Relaxed structures: I4/mmm BaO2(001) on Cmc21 ZrGeTe4(010)

9 cells of BaO2(001) on 3 of ZrGeTe4(010), with [100] along [10-1]; the film is strained by +3.8% and −0.9% in the plane and −0.4% along its normal. The learned potential PET-MAD placed the film on the substrate, for up to three pairs of terminations. DFT then relaxed up to 6 Å on each side of the interface, with the rest of the substrate held and the rest of the film rigid, and the same atoms of each slab alone.

The interface (54 Ba, 18 Ge, 108 O, 72 Te and 18 Zr atoms), relaxed in r2SCAN+rVV10:
270
Lattice="3.9951 11.0912 0 -11.9854 0 0 0 0 57.6" pbc="T T F"
Te -7.984 10.726 6.567
Te -3.989 10.726 6.567
Te 0.006 10.726 6.567
Te -7.988 2.08 7.804
Te -3.993 2.08 7.804
Te 0.002 2.08 7.804
Te -5.997 8.044 8.161
Te -2.002 8.044 8.161
Te 1.993 8.044 8.161
Zr -9.986 0.023 8.687
Zr -5.991 0.023 8.687
Zr -1.996 0.023 8.687
Te -9.989 4.697 9.806
Te -5.994 4.697 9.806
Te -1.999 4.697 9.806
Ge -7.992 7.691 9.922
Ge -3.997 7.691 9.922
Ge -0.002 7.691 9.922
Ge -9.988 2.131 10.606
Ge -5.993 2.131 10.606
Ge -1.998 2.131 10.606
Te -7.987 10.258 10.725
Te -3.992 10.258 10.725
Te 0.003 10.258 10.725
Zr -7.99 5.552 11.832
Zr -3.995 5.552 11.832
Zr 0 5.552 11.832
Te -7.99 2.52 12.35
Te -3.995 2.52 12.35
Te 0 2.52 12.35
Te -5.993 7.613 12.683
Te -1.998 7.613 12.683
Te 1.998 7.613 12.683
Te -9.988 5.219 14.016
Te -5.993 5.219 14.016
Te -1.998 5.219 14.016
Te -5.993 10.764 14.608
Te -1.998 10.764 14.608
Te 1.998 10.764 14.608
Te -9.988 2.068 15.942
Te -5.993 2.068 15.942
Te -1.998 2.068 15.942
Te -7.99 8.065 16.274
Te -3.995 8.065 16.274
Te 0 8.065 16.274
Zr -7.99 0.006 16.792
Zr -3.995 0.006 16.792
Zr 0 0.006 16.792
Te -7.99 4.695 17.926
Te -3.995 4.695 17.926
Te 0 4.695 17.926
Ge -5.993 7.665 18.025
Ge -1.998 7.665 18.025
Ge 1.998 7.665 18.025
Ge -7.99 2.119 18.727
Ge -3.995 2.119 18.727
Ge 0 2.119 18.727
Te -5.993 10.241 18.826
Te -1.998 10.241 18.826
Te 1.998 10.241 18.826
Zr -5.993 5.552 19.96
Zr -1.998 5.552 19.96
Zr 1.998 5.552 19.96
Te -9.988 2.52 20.478
Te -5.993 2.52 20.478
Te -1.998 2.52 20.478
Te -7.99 7.613 20.81
Te -3.995 7.613 20.81
Te 0 7.613 20.81
Te -7.99 5.219 22.143
Te -3.995 5.219 22.143
Te 0 5.219 22.143
Te -7.99 10.764 22.736
Te -3.995 10.764 22.736
Te 0 10.764 22.736
Te -7.99 2.068 24.069
Te -3.995 2.068 24.069
Te 0 2.068 24.069
Te -5.993 8.065 24.402
Te -1.998 8.065 24.402
Te 1.998 8.065 24.402
Zr -9.989 0.002 24.916
Zr -5.993 0.003 24.917
Zr -1.997 0.003 24.917
Te -9.986 4.674 26.011
Te -5.988 4.677 26
Te -1.99 4.68 26.008
Ge -7.989 7.686 26.148
Ge -3.997 7.686 26.146
Ge 0 7.683 26.148
Ge -9.991 2.115 26.854
Ge -5.993 2.118 26.851
Ge -1.994 2.118 26.851
Te -3.993 10.247 26.95
Te 0.004 10.248 26.949
Te -7.986 10.248 26.952
Zr -7.986 5.555 28.02
Zr -3.996 5.56 28.021
Zr -0.002 5.564 28.029
Te -7.99 2.491 28.614
Te -3.991 2.497 28.613
Te -0.003 2.507 28.619
Te -2.012 7.624 28.932
Te -6.005 7.599 29.003
Te 1.992 7.609 28.952
Te -9.963 5.142 30.133
Te -5.981 5.085 30.095
Te -1.99 5.17 30.138
O -2.347 0.711 32.645
O -5.894 1.953 32.64
O -9.439 3.16 32.644
O -3.22 9.313 32.643
O -6.776 10.545 32.639
O -0.999 4.413 32.712
O -4.556 5.613 32.707
O -8.109 6.847 32.669
O 0.329 8.085 32.655
Ba -8.331 0.692 33.384
Ba 0.101 1.906 33.405
Ba -3.466 3.145 33.447
Ba -5.671 8.098 33.404
Ba 2.763 9.324 33.392
Ba -0.785 10.56 33.394
Ba -7.024 4.397 33.48
Ba 1.422 5.649 33.517
Ba -2.118 6.888 33.451
O -2.343 0.687 34.135
O -5.897 1.929 34.129
O -9.454 3.143 34.132
O 0.317 8.117 34.145
O -3.231 9.34 34.133
O -6.777 10.554 34.129
O -0.991 4.325 34.192
O -4.524 5.654 34.19
O -8.103 6.888 34.157
O -8.333 0.702 36.044
O 0.103 1.92 36.046
O -3.467 3.157 36.049
O -2.096 6.862 36.05
O -5.664 8.095 36.046
O 2.764 9.324 36.045
O -0.791 10.562 36.045
O -7.012 4.396 36.052
O 1.439 5.63 36.056
Ba -2.339 0.695 36.779
Ba -5.895 1.925 36.785
Ba -9.449 3.151 36.788
Ba -1.014 4.388 36.8
Ba -4.557 5.632 36.795
Ba -8.104 6.871 36.793
Ba 0.324 8.104 36.791
Ba -3.23 9.328 36.779
Ba -6.779 10.555 36.775
O -8.334 0.698 37.526
O 0.101 1.93 37.526
O -3.451 3.163 37.526
O -7.002 4.395 37.526
O 1.432 5.627 37.526
O -2.119 6.86 37.526
O -5.67 8.092 37.526
O 2.764 9.325 37.526
O -0.787 10.557 37.526
O -2.34 0.698 39.428
O -5.892 1.93 39.428
O -9.443 3.163 39.428
O -1.009 4.395 39.428
O -4.56 5.627 39.428
O -8.111 6.86 39.428
O 0.323 8.092 39.428
O -3.228 9.325 39.428
O -6.78 10.557 39.428
Ba -8.334 0.699 40.173
Ba 0.101 1.931 40.173
Ba -3.45 3.163 40.173
Ba -7.002 4.396 40.173
Ba 1.432 5.628 40.173
Ba -2.119 6.86 40.173
Ba -5.67 8.093 40.173
Ba 2.764 9.325 40.173
Ba -0.787 10.557 40.173
O -2.341 0.698 40.919
O -5.892 1.93 40.919
O -9.443 3.163 40.919
O -1.009 4.395 40.919
O -4.56 5.627 40.919
O -8.111 6.86 40.919
O 0.323 8.092 40.919
O -3.229 9.325 40.919
O -6.78 10.557 40.919
O -8.333 0.698 42.821
O 0.101 1.93 42.821
O -3.45 3.163 42.821
O -7.002 4.395 42.821
O 1.433 5.627 42.821
O -2.119 6.86 42.821
O -5.67 8.092 42.821
O 2.764 9.325 42.821
O -0.787 10.557 42.821
Ba -2.341 0.699 43.566
Ba -5.892 1.931 43.566
Ba -9.443 3.163 43.566
Ba -1.009 4.396 43.566
Ba -4.56 5.628 43.566
Ba -8.111 6.86 43.566
Ba 0.323 8.093 43.566
Ba -3.229 9.325 43.566
Ba -6.78 10.557 43.566
O -8.334 0.698 44.312
O 0.101 1.93 44.312
O -3.451 3.163 44.312
O -7.002 4.395 44.312
O 1.432 5.627 44.312
O -2.119 6.86 44.312
O -5.67 8.092 44.312
O 2.764 9.325 44.312
O -0.787 10.557 44.312
O -2.34 0.698 46.214
O -5.892 1.93 46.214
O -9.443 3.163 46.214
O -1.009 4.395 46.214
O -4.56 5.627 46.214
O -8.111 6.86 46.214
O 0.323 8.092 46.214
O -3.228 9.325 46.214
O -6.78 10.557 46.214
Ba -8.343 0.693 46.949
Ba 0.092 1.926 46.949
Ba -3.46 3.158 46.949
Ba -7.011 4.391 46.949
Ba 1.423 5.623 46.949
Ba -2.128 6.855 46.949
Ba -5.679 8.088 46.949
Ba 2.755 9.32 46.949
Ba -0.796 10.552 46.949
O -2.348 0.7 47.692
O -5.899 1.932 47.692
O -9.45 3.165 47.692
O -1.016 4.397 47.692
O -4.567 5.629 47.692
O -8.118 6.862 47.692
O 0.316 8.094 47.692
O -3.236 9.326 47.692
O -6.787 10.559 47.692
O -8.34 0.694 49.57
O 0.094 1.926 49.57
O -3.457 3.159 49.57
O -7.008 4.391 49.57
O 1.426 5.623 49.57
O -2.125 6.856 49.57
O -5.677 8.088 49.57
O 2.758 9.32 49.57
O -0.794 10.553 49.57
Ba -2.35 0.686 50.307
Ba -5.901 1.919 50.307
Ba -9.452 3.151 50.307
Ba -1.018 4.383 50.307
Ba -4.569 5.616 50.307
Ba -8.121 6.848 50.307
Ba 0.314 8.08 50.307
Ba -3.238 9.313 50.307
Ba -6.789 10.545 50.307
O -8.339 0.69 51.065
O 0.095 1.922 51.065
O -3.457 3.155 51.065
O -7.008 4.387 51.065
O 1.426 5.619 51.065
O -2.125 6.852 51.065
O -5.676 8.084 51.065
O 2.758 9.316 51.065
O -0.793 10.549 51.065

The strained slab of I4/mmm BaO2(001) alone (54 Ba and 108 O atoms), relaxed in r2SCAN+rVV10:
162
Lattice="3.9951 11.0912 0 -11.9854 0 0 0 0 32" pbc="T T F"
O -2.342 0.701 6.793
O -5.894 1.933 6.793
O -9.445 3.165 6.793
O -1.011 4.398 6.793
O -4.562 5.63 6.793
O -8.113 6.862 6.793
O 0.321 8.095 6.793
O -3.23 9.327 6.793
O -6.782 10.559 6.793
Ba -8.336 0.699 7.565
Ba 0.098 1.931 7.565
Ba -3.453 3.165 7.565
Ba -7.005 4.396 7.565
Ba 1.43 5.629 7.565
Ba -2.121 6.862 7.565
Ba -5.673 8.093 7.565
Ba 2.761 9.325 7.565
Ba -0.789 10.559 7.565
O -2.343 0.702 8.282
O -5.894 1.933 8.282
O -9.446 3.166 8.282
O -1.012 4.399 8.282
O -4.563 5.631 8.282
O -8.114 6.863 8.282
O 0.32 8.096 8.282
O -3.231 9.329 8.282
O -6.782 10.56 8.282
O -8.336 0.704 10.179
O 0.099 1.937 10.179
O -3.452 3.169 10.179
O -7.003 4.401 10.179
O 1.43 5.633 10.179
O -2.121 6.866 10.179
O -5.672 8.098 10.179
O 2.762 9.331 10.179
O -0.789 10.563 10.179
Ba -2.342 0.702 10.915
Ba -5.893 1.935 10.915
Ba -9.444 3.167 10.915
Ba -1.01 4.399 10.915
Ba -4.561 5.632 10.915
Ba -8.113 6.864 10.915
Ba 0.322 8.096 10.915
Ba -3.229 9.329 10.915
Ba -6.781 10.561 10.915
O -8.332 0.704 11.656
O 0.102 1.936 11.656
O -3.449 3.169 11.656
O -7 4.401 11.656
O 1.434 5.633 11.656
O -2.117 6.866 11.656
O -5.669 8.098 11.656
O 2.766 9.331 11.656
O -0.786 10.563 11.656
O -2.339 0.704 13.558
O -5.89 1.936 13.558
O -9.441 3.169 13.558
O -1.007 4.401 13.558
O -4.559 5.633 13.558
O -8.11 6.866 13.558
O 0.324 8.098 13.558
O -3.227 9.331 13.558
O -6.778 10.563 13.558
Ba -8.332 0.705 14.304
Ba 0.102 1.937 14.304
Ba -3.449 3.169 14.304
Ba -7 4.402 14.304
Ba 1.434 5.634 14.304
Ba -2.117 6.866 14.304
Ba -5.668 8.099 14.304
Ba 2.766 9.331 14.304
Ba -0.786 10.563 14.304
O -2.339 0.704 15.049
O -5.89 1.936 15.049
O -9.442 3.169 15.049
O -1.008 4.401 15.049
O -4.559 5.633 15.049
O -8.11 6.866 15.049
O 0.324 8.098 15.049
O -3.227 9.331 15.049
O -6.778 10.563 15.049
O -8.332 0.704 16.951
O 0.102 1.936 16.951
O -3.449 3.169 16.951
O -7 4.401 16.951
O 1.434 5.633 16.951
O -2.117 6.866 16.951
O -5.668 8.098 16.951
O 2.766 9.331 16.951
O -0.785 10.563 16.951
Ba -2.339 0.705 17.697
Ba -5.89 1.937 17.697
Ba -9.442 3.169 17.697
Ba -1.008 4.402 17.697
Ba -4.559 5.634 17.697
Ba -8.11 6.866 17.697
Ba 0.324 8.099 17.697
Ba -3.227 9.331 17.697
Ba -6.778 10.563 17.697
O -8.332 0.704 18.442
O 0.102 1.936 18.442
O -3.449 3.169 18.442
O -7 4.401 18.442
O 1.434 5.633 18.442
O -2.117 6.866 18.442
O -5.669 8.098 18.442
O 2.766 9.331 18.442
O -0.786 10.563 18.442
O -2.339 0.704 20.344
O -5.89 1.936 20.344
O -9.441 3.169 20.344
O -1.007 4.401 20.344
O -4.559 5.633 20.344
O -8.11 6.866 20.344
O 0.324 8.098 20.344
O -3.227 9.331 20.344
O -6.778 10.563 20.344
Ba -8.341 0.699 21.079
Ba 0.093 1.932 21.079
Ba -3.458 3.164 21.079
Ba -7.009 4.396 21.079
Ba 1.425 5.629 21.079
Ba -2.126 6.861 21.079
Ba -5.678 8.094 21.079
Ba 2.756 9.326 21.079
Ba -0.795 10.558 21.079
O -2.346 0.706 21.823
O -5.897 1.938 21.823
O -9.449 3.171 21.823
O -1.014 4.403 21.823
O -4.566 5.635 21.823
O -8.117 6.868 21.823
O 0.317 8.1 21.823
O -3.234 9.332 21.823
O -6.785 10.565 21.823
O -8.338 0.7 23.701
O 0.096 1.932 23.701
O -3.456 3.165 23.701
O -7.007 4.397 23.701
O 1.427 5.63 23.701
O -2.124 6.862 23.701
O -5.675 8.094 23.701
O 2.759 9.326 23.701
O -0.792 10.559 23.701
Ba -2.348 0.692 24.437
Ba -5.9 1.925 24.437
Ba -9.451 3.157 24.437
Ba -1.017 4.389 24.437
Ba -4.568 5.622 24.437
Ba -8.119 6.854 24.437
Ba 0.315 8.086 24.437
Ba -3.236 9.319 24.437
Ba -6.787 10.551 24.437
O -8.338 0.696 25.196
O 0.096 1.928 25.196
O -3.455 3.161 25.196
O -7.006 4.393 25.196
O 1.428 5.625 25.196
O -2.123 6.858 25.196
O -5.675 8.09 25.196
O 2.76 9.322 25.196
O -0.792 10.555 25.196
